Relaxed structures from a DFT study of these cases:
- an N vacancy with added S near the interface of Si3N4 on Si(001)
- an N vacancy near the interface of Si3N4 on Si(001)

They can include metastable forms and reference structures, such as a clean host or a free molecule. Learned potentials proposed many of the starting structures, and made any amorphous part.

A periodic cell (H18N71Si163, charge +3), relaxed in r2SCAN:
252
Lattice="11.5491 0 0 0 11.5491 0 0.5542 0.4135 28.1478" pbc="T T T"
N 6.869 3.518 0.031
Si 6.57 8.938 0.033
N 11.426 4.986 0.099
N 6.588 10.631 0.141
H 0.086 5.972 0.214
N 4.042 3.907 0.469
N 4.17 0.203 0.581
Si 9.735 0.422 0.798
Si 9.938 4.522 0.962
Si 9.721 8.444 0.96
Si 2.484 3.432 1.13
Si 5.646 3.787 1.211
Si 2.561 11.513 1.236
Si 2.811 7.724 1.325
Si 5.661 11.404 1.413
Si 5.211 7.83 1.538
Si 9.965 2.347 2.24
Si 2.125 5.663 2.347
Si 9.766 6.369 2.382
Si 5.881 5.804 2.505
Si 9.629 10.167 2.507
Si 5.998 1.913 2.587
Si 2.156 9.626 2.591
Si 2.267 1.803 2.72
Si 5.714 9.66 2.939
Si 8.034 2.167 3.738
Si 0.183 6.048 3.694
Si 0.205 2.15 3.796
Si 7.869 6.051 3.769
Si 0.091 9.888 3.773
Si 3.965 5.772 3.887
Si 7.81 9.862 3.965
Si 4.148 1.942 4.056
Si 3.831 9.752 4.223
Si 0.172 4.119 5.127
Si 7.92 4.09 5.129
Si 0.155 0.233 5.205
Si 7.888 0.285 5.239
Si 0.154 7.928 5.151
Si 7.847 7.889 5.248
Si 4.038 3.936 5.314
Si 3.954 7.699 5.321
Si 3.997 0.131 5.502
Si 9.818 4.078 6.528
Si 9.8 0.203 6.606
Si 2.056 4.05 6.572
Si 6.014 4.051 6.569
Si 2.013 7.875 6.607
Si 5.926 7.862 6.605
Si 9.796 7.881 6.559
Si 2.002 0.227 6.689
Si 6.003 0.21 6.686
Si 9.797 2.17 7.926
Si 9.793 5.974 7.947
Si 2.025 2.172 7.991
Si 5.962 2.165 7.985
Si 2.046 5.957 7.961
Si 5.952 5.951 7.968
Si 2.06 9.796 7.972
Si 5.961 9.785 7.973
Si 9.797 9.801 7.952
Si 3.993 2.183 9.294
Si 7.893 2.178 9.318
Si 11.671 2.181 9.349
Si 3.995 5.997 9.29
Si 7.87 5.986 9.325
Si 11.697 5.975 9.336
Si 4.008 9.811 9.299
Si 7.873 9.788 9.332
Si 11.703 9.784 9.345
Si 4.001 0.217 10.593
Si 7.872 0.22 10.615
Si 11.705 0.211 10.626
Si 3.98 4.1 10.671
Si 7.857 4.087 10.714
Si 11.698 4.095 10.732
Si 3.998 7.895 10.691
Si 7.849 7.882 10.726
Si 11.713 7.867 10.737
Si 5.923 0.263 11.93
Si 2.089 0.244 11.958
Si 5.891 4.116 12.039
Si 9.787 11.713 11.97
Si 2.092 4.124 12.082
Si 9.779 4.104 12.084
Si 2.103 7.901 12.111
Si 5.899 7.908 12.088
Si 9.774 7.856 12.086
Si 9.8 2.095 13.278
Si 2.134 2.151 13.341
Si 5.851 2.161 13.326
Si 2.049 9.912 13.348
Si 5.932 9.932 13.31
Si 9.779 9.812 13.365
Si 5.895 5.979 13.499
Si 9.75 5.982 13.537
Si 2.122 5.992 13.558
Si 7.832 2.041 14.526
Si 11.739 2.048 14.61
Si 3.994 10.126 14.629
Si 7.837 9.779 14.683
Si 11.689 9.848 14.742
Si 3.982 2.238 14.817
Si 7.788 5.895 14.905
Si 11.712 6.038 14.893
Si 4.046 6.06 15.016
Si 7.81 11.75 15.934
Si 7.865 3.777 16.048
Si 11.616 3.916 15.993
Si 4.107 8.287 15.977
Si 7.75 7.904 16.143
Si 11.607 11.783 16.087
Si 3.898 0.372 16.239
Si 11.814 8.018 16.235
Si 4.124 4.002 16.45
H 9.583 9.799 17.165
Si 9.639 0.693 17.325
Si 9.777 3.168 17.272
Si 9.721 8.306 17.309
Si 1.909 4.077 17.381
Si 2.339 8.641 17.415
Si 5.974 11.733 17.396
Si 5.888 8.56 17.478
Si 1.845 11.788 17.629
Si 6.208 3.249 17.652
N 6.048 10.165 18.185
N 2.082 10.166 18.302
N 6.272 1.585 18.444
N 2.741 7.373 18.548
N 5.63 7.386 18.73
N 9.8 4.008 18.844
H 6.394 6.726 18.85
N 1.355 4.53 18.927
H 11.576 7.123 18.916
H 6.766 10.13 18.921
N 6.666 4.346 18.955
N 4.029 5.072 19.436
Si 4.173 6.814 19.413
N 11.101 9.866 19.465
Si 9.869 11.108 19.454
Si 1.34 7.286 19.573
Si 9.804 8.667 19.618
Si 8.237 4.061 19.677
Si 11.322 4.191 19.715
Si 1.218 10.089 19.834
Si 0.658 1.175 20.123
N 8.695 10.001 20.108
Si 6.432 1.672 20.219
Si 5.388 4.282 20.201
Si 2.506 4.862 20.296
N 10.552 0.752 20.423
N 0.507 2.83 20.548
H 9.952 1.542 20.648
N 7.846 2.602 20.602
N 1.606 8.671 20.583
N 5.125 2.685 20.71
N 1.755 6.282 20.841
H 4.012 10.227 20.885
N 1.563 11.447 20.903
N 9.315 7.712 20.99
N 8.423 5.022 21.093
H 6.119 8.616 21.064
N 10.986 4.996 21.231
N 4.16 7.143 21.186
N 6.013 0.526 21.492
H 6.541 5.784 21.604
Si 2.584 7.686 21.555
Si 8.345 9.157 21.613
N 5.807 5.089 21.667
Si 9.635 6.109 21.686
N 3.124 4.327 21.82
N 6.623 9.162 21.763
N 4.009 10.355 21.899
Si 11.283 3.422 21.997
Si 8.322 3.56 21.993
Si 4.91 1.756 22.158
Si 4.312 5.681 22.224
Si 5.721 10.534 22.297
Si 2.681 11.419 22.284
N 3.199 1.525 22.367
N 9.811 2.745 22.367
H 11.616 8.738 22.506
Si 2.539 3.054 22.84
H 11.056 11.49 22.806
N 11.329 7.934 23.054
N 2.435 8.041 23.14
N 0.846 2.977 23.176
N 8.98 9.495 23.233
N 9.325 6.37 23.419
N 8.017 3.768 23.702
N 8.245 0.905 23.847
N 5.466 2.003 23.814
Si 9.84 8.043 23.835
N 10.917 11.471 23.816
Si 9.128 2.372 23.892
N 4.238 5.91 23.923
Si 1.12 7.39 23.947
N 2.133 10.795 23.854
N 6.07 10.793 24.007
N 1.376 5.745 24.076
Si 9.249 11.04 24.173
H 4.466 7.89 24.259
Si 6.612 0.85 24.441
N 3.093 3.488 24.381
Si 2.692 9.199 24.352
H 0.607 5.227 24.491
Si 8.411 5.289 24.473
Si 2.841 5.166 24.742
N 4.325 8.783 24.721
Si 12.004 2.705 24.816
Si 0.817 11.496 24.788
N 7.065 6.269 24.886
Si 5.518 5.604 25.022
N 10.298 2.474 25.062
Si 4.488 2.761 25.067
N 1.42 8.383 25.35
Si 5.581 9.741 25.293
N 1.307 1.451 25.528
N 10.113 8.36 25.563
N 5.257 4.103 25.794
N 11.964 4.046 25.887
N 8.832 10.81 25.856
N 9.128 4.848 26.009
N 6.602 0.982 26.189
Si 10.324 3.688 26.236
N 11.905 10.675 26.163
N 3.944 1.696 26.314
N 7.002 8.815 26.289
Si 11.677 8.995 26.272
Si 6.788 7.047 26.443
Si 8.837 9.197 26.352
N 2.828 5.307 26.483
N 4.787 10.545 26.545
N 5.215 6.484 26.576
Si 2.322 1.686 26.927
Si 5.06 0.607 26.998
H 4.054 10.012 26.995
Si 8.029 11.915 27.022
Si 1.431 4.541 27.144
Si 4.455 5.031 27.065
H 10.27 3.246 27.636
Si 8.595 5.062 27.669
N 7.81 6.563 27.694
Si 12.022 11.033 27.835
N 9.066 1.301 27.905
N 2.07 3.149 27.931
H 2.978 8.322 28.044
N 11.622 9.208 28.046
N 2.049 11.863 28.004
H 7.737 2.959 28.099
H 8.406 7.292 28.074
N 8.854 8.986 28.069

A periodic cell (H18N71Si163, net moment 1 μB), relaxed in r2SCAN:
252
Lattice="11.5491 0 0 0 11.5491 0 0.5542 0.4135 28.1478" pbc="T T T"
N 6.821 3.497 0.04
Si 6.553 8.924 0.048
N 11.37 5.008 0.068
N 6.563 10.611 0.136
H 0.055 5.981 0.225
N 4.01 3.942 0.455
N 4.157 0.206 0.566
Si 9.706 0.434 0.803
Si 9.91 4.526 0.982
Si 9.709 8.43 0.984
Si 2.453 3.469 1.136
Si 5.604 3.789 1.22
Si 2.553 11.519 1.244
Si 2.804 7.733 1.328
Si 5.644 11.402 1.411
Si 5.197 7.828 1.553
Si 9.96 2.352 2.222
Si 2.109 5.673 2.339
Si 9.758 6.366 2.377
Si 5.87 5.803 2.51
Si 9.618 10.188 2.48
Si 5.976 1.912 2.581
Si 2.161 9.644 2.583
Si 2.264 1.815 2.7
Si 5.709 9.675 2.934
Si 8.024 2.171 3.723
Si 0.176 6.066 3.699
Si 0.2 2.157 3.786
Si 7.861 6.054 3.771
Si 0.093 9.897 3.763
Si 3.952 5.784 3.886
Si 7.817 9.856 3.956
Si 4.136 1.943 4.06
Si 3.836 9.747 4.226
Si 0.185 4.123 5.104
Si 7.926 4.09 5.116
Si 0.165 7.942 5.135
Si 0.165 0.239 5.191
Si 7.89 0.284 5.223
Si 7.85 7.895 5.24
Si 4.045 3.945 5.302
Si 3.947 7.714 5.32
Si 4.002 0.138 5.498
Si 9.832 4.084 6.508
Si 9.811 7.885 6.546
Si 9.811 0.207 6.594
Si 2.062 4.057 6.562
Si 6.02 4.059 6.56
Si 2.018 7.872 6.61
Si 5.93 7.862 6.599
Si 2.011 0.228 6.689
Si 6.014 0.213 6.684
Si 9.822 2.182 7.908
Si 9.824 5.978 7.925
Si 9.815 9.799 7.941
Si 2.043 2.184 7.983
Si 5.985 2.179 7.978
Si 2.058 5.962 7.957
Si 5.974 5.961 7.961
Si 2.07 9.795 7.971
Si 5.98 9.784 7.971
Si 4.016 2.198 9.288
Si 7.925 2.196 9.307
Si 11.693 2.191 9.346
Si 4.012 6 9.284
Si 7.905 5.99 9.3
Si 11.717 5.972 9.334
Si 4.025 9.815 9.297
Si 7.9 9.78 9.329
Si 11.722 9.785 9.348
Si 4.027 0.23 10.582
Si 7.912 0.23 10.585
Si 11.728 0.219 10.622
Si 4.011 4.115 10.676
Si 7.908 4.117 10.705
Si 11.728 4.104 10.739
Si 4.027 7.895 10.695
Si 7.906 7.862 10.725
Si 11.739 7.861 10.741
Si 2.119 0.258 11.95
Si 5.969 0.279 11.892
Si 9.811 0.179 11.961
Si 5.941 4.149 12.02
Si 2.123 4.128 12.092
Si 9.818 4.13 12.097
Si 9.822 7.843 12.116
Si 2.128 7.888 12.117
Si 5.953 7.884 12.067
Si 6.027 9.924 13.234
Si 9.819 2.115 13.265
Si 5.908 2.188 13.274
Si 2.091 9.916 13.327
Si 2.152 2.154 13.351
Si 9.83 9.828 13.359
Si 5.924 5.984 13.533
Si 2.167 5.986 13.59
Si 9.845 5.981 13.605
Si 7.86 2.088 14.516
Si 4.101 10.057 14.51
Si 11.731 2.076 14.603
Si 4.062 2.271 14.747
Si 7.891 9.825 14.67
Si 11.735 9.891 14.738
Si 7.841 5.926 14.912
Si 11.814 6 15.006
Si 4.073 6.002 15.075
Si 7.86 0.253 15.93
Si 4.186 8.284 15.942
Si 4.066 0.324 16.016
Si 11.632 0.272 16.099
Si 7.864 3.816 16.057
Si 11.755 3.846 16.108
Si 7.815 7.958 16.133
Si 0.373 8.088 16.244
Si 4.048 3.915 16.513
Si 2.106 0.405 17.3
Si 9.782 3.221 17.252
Si 9.818 8.295 17.283
Si 9.642 0.773 17.357
Si 2.489 8.835 17.406
H 9.711 9.794 17.433
Si 6.019 11.757 17.357
Si 5.946 8.575 17.469
Si 1.944 3.27 17.617
Si 6.173 3.285 17.641
N 6.084 10.192 18.164
N 2.34 10.418 18.268
N 6.23 1.605 18.436
H 11.805 6.808 18.408
N 2.814 7.536 18.512
N 5.672 7.438 18.764
N 9.754 4.008 18.851
H 6.401 6.734 18.85
H 6.813 10.161 18.883
N 1.358 4.252 19.021
N 6.649 4.358 18.979
Si 1.26 7.37 19.327
N 11.507 11.196 19.257
N 3.996 5.157 19.418
Si 4.167 6.897 19.394
Si 9.79 11.203 19.534
Si 9.845 8.272 19.634
Si 8.215 4.03 19.711
Si 11.291 4.009 19.729
Si 1.383 10.387 19.737
N 9.017 9.748 20.057
Si 6.377 1.713 20.198
Si 5.343 4.359 20.194
Si 2.431 4.939 20.222
N 1.403 8.81 20.347
N 11.71 2.527 20.542
Si 11.678 0.825 20.571
N 7.811 2.569 20.624
N 5.105 2.76 20.731
N 1.626 6.396 20.654
H 6.209 8.803 20.854
H 3.98 10.318 20.908
N 10.057 0.444 21.042
N 9.175 7.519 21.049
N 4.02 7.25 21.147
N 1.548 11.492 21.103
N 8.383 4.941 21.166
N 10.98 4.878 21.244
Si 2.402 7.802 21.39
N 5.984 0.584 21.49
H 9.488 1.164 21.462
H 6.477 5.87 21.628
Si 8.409 9.083 21.592
N 6.686 9.29 21.614
N 5.71 5.211 21.651
N 3.011 4.442 21.791
Si 9.621 5.979 21.754
N 4.01 10.419 21.925
Si 11.195 3.31 21.996
Si 8.248 3.494 22.048
Si 4.91 1.82 22.175
Si 4.201 5.8 22.188
Si 5.732 10.584 22.267
N 3.217 1.607 22.4
Si 2.709 11.502 22.375
N 9.728 2.73 22.485
H 11.492 8.731 22.485
Si 2.505 3.124 22.81
H 11.027 11.349 22.862
N 11.25 7.899 23.011
N 2.309 8.158 23.002
N 0.814 2.945 23.156
N 8.954 9.433 23.243
N 9.34 6.276 23.491
N 5.456 2.01 23.838
N 7.92 3.726 23.77
N 8.222 0.877 23.89
N 4.183 5.979 23.908
Si 1.079 7.423 23.877
Si 9.8 7.98 23.866
N 2.166 10.859 23.925
N 10.906 11.406 23.871
Si 9.064 2.364 23.992
N 1.357 5.784 24.034
N 6.059 10.782 23.99
H 4.412 7.876 24.232
Si 9.228 11.001 24.195
Si 2.656 9.225 24.292
N 3.068 3.536 24.356
H 0.573 5.265 24.416
Si 6.585 0.838 24.461
Si 8.367 5.238 24.524
Si 2.804 5.208 24.735
N 4.282 8.788 24.663
Si 11.981 2.717 24.81
Si 0.81 11.506 24.832
N 7.04 6.263 24.889
Si 5.47 5.64 25
N 10.283 2.453 25.109
Si 4.449 2.784 25.062
N 1.389 8.401 25.286
Si 5.538 9.732 25.27
N 1.278 1.474 25.549
N 10.101 8.341 25.576
N 5.206 4.14 25.775
N 11.946 4.08 25.849
N 8.809 10.781 25.873
N 9.09 4.798 26.053
N 6.575 0.969 26.198
N 11.911 10.669 26.195
N 3.916 1.717 26.311
Si 10.328 3.679 26.273
N 6.977 8.802 26.287
Si 11.673 8.991 26.275
Si 6.76 7.043 26.448
Si 8.819 9.171 26.372
N 2.788 5.345 26.474
N 4.744 10.551 26.51
N 5.173 6.517 26.556
Si 2.296 1.706 26.947
Si 5.025 0.609 26.993
H 4.011 10.021 26.964
Si 8.005 11.898 27.037
Si 1.395 4.566 27.131
Si 4.417 5.065 27.058
H 10.372 3.239 27.667
Si 8.559 5.035 27.705
N 7.776 6.54 27.694
N 9.042 1.306 27.886
N 2.039 3.181 27.925
Si 12.007 11.037 27.863
H 2.983 8.337 28.045
N 2.037 11.877 28.01
H 7.707 2.941 28.133
H 8.359 7.27 28.095
N 8.833 8.956 28.08
N 11.607 9.193 28.051

A periodic cell (H18N71Si163, charge -1), relaxed in r2SCAN:
252
Lattice="11.5491 0 0 0 11.5491 0 0.5542 0.4135 28.1478" pbc="T T T"
N 6.857 3.514 0.022
Si 6.568 8.932 0.03
N 11.401 5.005 0.061
N 6.57 10.622 0.119
H 0.098 5.974 0.224
N 4.035 3.922 0.45
N 4.165 0.213 0.562
Si 9.717 0.441 0.793
Si 9.929 4.537 0.961
Si 9.718 8.448 0.971
Si 2.475 3.453 1.127
Si 5.636 3.791 1.205
Si 2.556 11.515 1.229
Si 2.815 7.726 1.324
Si 5.654 11.405 1.402
Si 5.212 7.83 1.54
Si 9.969 2.36 2.211
Si 2.124 5.664 2.336
Si 9.77 6.372 2.365
Si 5.882 5.804 2.502
Si 9.627 10.195 2.478
Si 5.991 1.915 2.572
Si 2.167 9.641 2.576
Si 2.268 1.807 2.695
Si 5.718 9.676 2.925
Si 8.034 2.172 3.722
Si 0.184 6.062 3.696
Si 0.203 2.157 3.784
Si 7.872 6.053 3.766
Si 0.099 9.892 3.764
Si 3.964 5.78 3.884
Si 7.824 9.856 3.954
Si 4.144 1.943 4.051
Si 3.844 9.746 4.218
Si 0.182 4.121 5.111
Si 7.928 4.09 5.12
Si 0.165 7.936 5.14
Si 0.165 0.237 5.19
Si 7.892 0.283 5.224
Si 7.852 7.894 5.24
Si 4.046 3.941 5.304
Si 3.949 7.712 5.318
Si 4.003 0.137 5.49
Si 9.827 4.082 6.522
Si 9.81 0.204 6.598
Si 2.062 4.053 6.568
Si 6.019 4.055 6.568
Si 2.02 7.866 6.614
Si 5.93 7.858 6.602
Si 9.808 7.879 6.555
Si 2.011 0.224 6.687
Si 6.01 0.21 6.684
Si 9.811 2.175 7.921
Si 9.81 5.975 7.947
Si 9.809 9.797 7.948
Si 2.037 2.175 7.989
Si 5.975 2.171 7.986
Si 2.052 5.957 7.968
Si 5.966 5.96 7.972
Si 2.066 9.792 7.974
Si 5.971 9.783 7.973
Si 4.005 2.184 9.301
Si 7.909 2.183 9.323
Si 4.005 5.992 9.3
Si 7.885 5.989 9.33
Si 4.017 9.81 9.306
Si 7.888 9.783 9.333
Si 11.685 2.182 9.356
Si 11.71 5.968 9.351
Si 11.716 9.781 9.353
Si 4.013 0.218 10.604
Si 7.89 0.218 10.613
Si 11.717 0.209 10.635
Si 3.994 4.101 10.689
Si 7.875 4.099 10.725
Si 4.012 7.893 10.709
Si 7.88 7.882 10.744
Si 11.714 4.095 10.752
Si 11.73 7.864 10.757
Si 5.947 0.261 11.931
Si 2.102 0.246 11.973
Si 9.8 11.714 11.977
Si 2.109 4.119 12.11
Si 5.908 4.114 12.056
Si 9.794 4.115 12.1
Si 2.117 7.894 12.14
Si 5.926 7.899 12.099
Si 9.801 7.856 12.123
Si 9.806 2.101 13.277
Si 5.864 2.152 13.337
Si 5.957 9.929 13.312
Si 2.145 2.143 13.373
Si 9.817 9.826 13.398
Si 2.079 9.916 13.372
Si 5.895 5.978 13.528
Si 2.146 5.986 13.599
Si 9.802 5.98 13.583
Si 7.849 2.041 14.533
Si 11.722 2.078 14.612
Si 4.036 10.134 14.637
Si 7.862 9.793 14.694
Si 4.012 2.217 14.832
Si 11.727 9.888 14.789
Si 7.81 5.887 14.906
Si 11.754 6.005 14.97
Si 4.063 6.019 15.075
Si 4.109 8.292 15.98
Si 7.822 11.762 15.961
Si 11.63 0.297 16.126
Si 7.883 3.776 16.06
Si 11.752 3.88 16.071
Si 7.761 7.902 16.14
Si 3.863 0.354 16.263
Si 11.856 8.04 16.255
Si 4.038 3.953 16.493
H 9.587 9.793 17.18
Si 9.821 3.188 17.253
Si 9.741 8.299 17.292
Si 9.654 0.714 17.352
Si 2.369 8.76 17.438
Si 5.957 11.736 17.372
Si 5.898 8.567 17.468
Si 6.179 3.262 17.622
Si 1.94 3.375 17.572
Si 1.784 0.485 17.742
N 6.057 10.169 18.178
N 2.086 10.29 18.315
N 6.261 1.586 18.435
N 2.782 7.448 18.544
N 5.66 7.404 18.743
N 9.806 4.019 18.838
H 6.397 6.707 18.81
N 6.672 4.347 18.947
N 1.373 4.477 18.933
H 11.593 7.137 18.876
H 6.813 10.138 18.875
N 4.046 5.105 19.432
Si 4.186 6.842 19.401
Si 1.359 7.307 19.524
N 11.082 9.848 19.474
Si 9.844 11.091 19.482
Si 9.805 8.641 19.602
Si 8.249 4.055 19.66
Si 11.359 4.158 19.696
Si 1.206 10.134 19.819
Si 0.545 1.082 20.118
N 8.659 9.948 20.074
Si 6.419 1.681 20.191
Si 5.392 4.298 20.182
Si 2.492 4.879 20.233
N 11.948 2.742 20.533
N 10.455 0.631 20.603
N 7.833 2.602 20.599
N 1.598 8.694 20.554
N 5.121 2.7 20.703
H 9.868 1.426 20.839
N 1.759 6.306 20.804
H 3.977 10.211 20.9
N 9.317 7.691 20.992
H 6.111 8.636 21.04
N 1.52 11.432 20.976
N 8.421 5.015 21.091
N 10.997 4.973 21.228
N 4.158 7.165 21.185
N 6.003 0.532 21.478
Si 2.57 7.706 21.524
H 6.524 5.797 21.604
Si 8.335 9.136 21.59
N 5.798 5.093 21.666
Si 9.65 6.084 21.673
N 3.098 4.343 21.789
N 6.609 9.158 21.761
N 3.998 10.364 21.91
Si 11.256 3.385 21.967
Si 8.3 3.559 21.986
Si 4.901 1.763 22.14
Si 4.289 5.688 22.193
Si 5.711 10.541 22.281
Si 2.66 11.427 22.29
N 3.196 1.532 22.364
N 9.779 2.748 22.384
H 11.601 8.716 22.45
Si 2.523 3.065 22.803
H 11.038 11.5 22.797
N 11.323 7.946 23.047
N 2.424 8.063 23.119
N 0.832 2.972 23.155
N 8.965 9.488 23.222
N 9.33 6.359 23.417
N 7.989 3.77 23.706
N 8.234 0.904 23.85
N 5.457 2.003 23.804
Si 9.831 8.042 23.82
N 10.909 11.465 23.811
Si 9.107 2.38 23.898
N 4.227 5.916 23.902
Si 1.117 7.405 23.927
N 2.142 10.809 23.88
N 6.062 10.794 23.996
N 1.372 5.76 24.055
H 4.46 7.894 24.236
Si 9.241 11.037 24.163
Si 2.687 9.208 24.341
Si 6.599 0.851 24.433
N 3.08 3.494 24.353
H 0.597 5.234 24.442
Si 8.406 5.285 24.467
Si 2.832 5.17 24.719
N 4.319 8.779 24.714
Si 11.996 2.711 24.794
Si 0.807 11.501 24.785
N 7.059 6.268 24.873
Si 4.47 2.764 25.045
Si 5.507 5.608 24.998
N 10.291 2.476 25.055
N 1.415 8.387 25.341
Si 5.572 9.743 25.281
N 1.29 1.46 25.525
N 10.107 8.362 25.552
N 5.242 4.107 25.773
N 8.819 10.806 25.847
N 11.962 4.058 25.858
N 9.122 4.842 26.006
N 6.588 0.984 26.179
Si 10.328 3.689 26.23
N 11.891 10.68 26.159
N 3.929 1.704 26.298
N 6.994 8.811 26.278
Si 11.672 9.001 26.267
Si 8.832 9.195 26.347
Si 6.781 7.045 26.429
N 2.82 5.313 26.462
N 4.77 10.553 26.522
N 5.206 6.487 26.554
Si 2.309 1.695 26.922
Si 5.046 0.614 26.987
Si 4.446 5.036 27.049
H 4.05 10.016 26.987
Si 8.015 11.914 27.018
Si 1.419 4.551 27.125
H 10.313 3.239 27.621
Si 8.59 5.054 27.668
N 7.803 6.557 27.676
Si 12.006 11.05 27.83
N 9.048 1.31 27.883
N 2.058 3.164 27.919
H 2.989 8.33 28.043
N 11.613 9.217 28.04
N 2.045 11.867 27.989
H 7.743 2.958 28.114
H 8.395 7.288 28.061
N 8.85 8.978 28.06
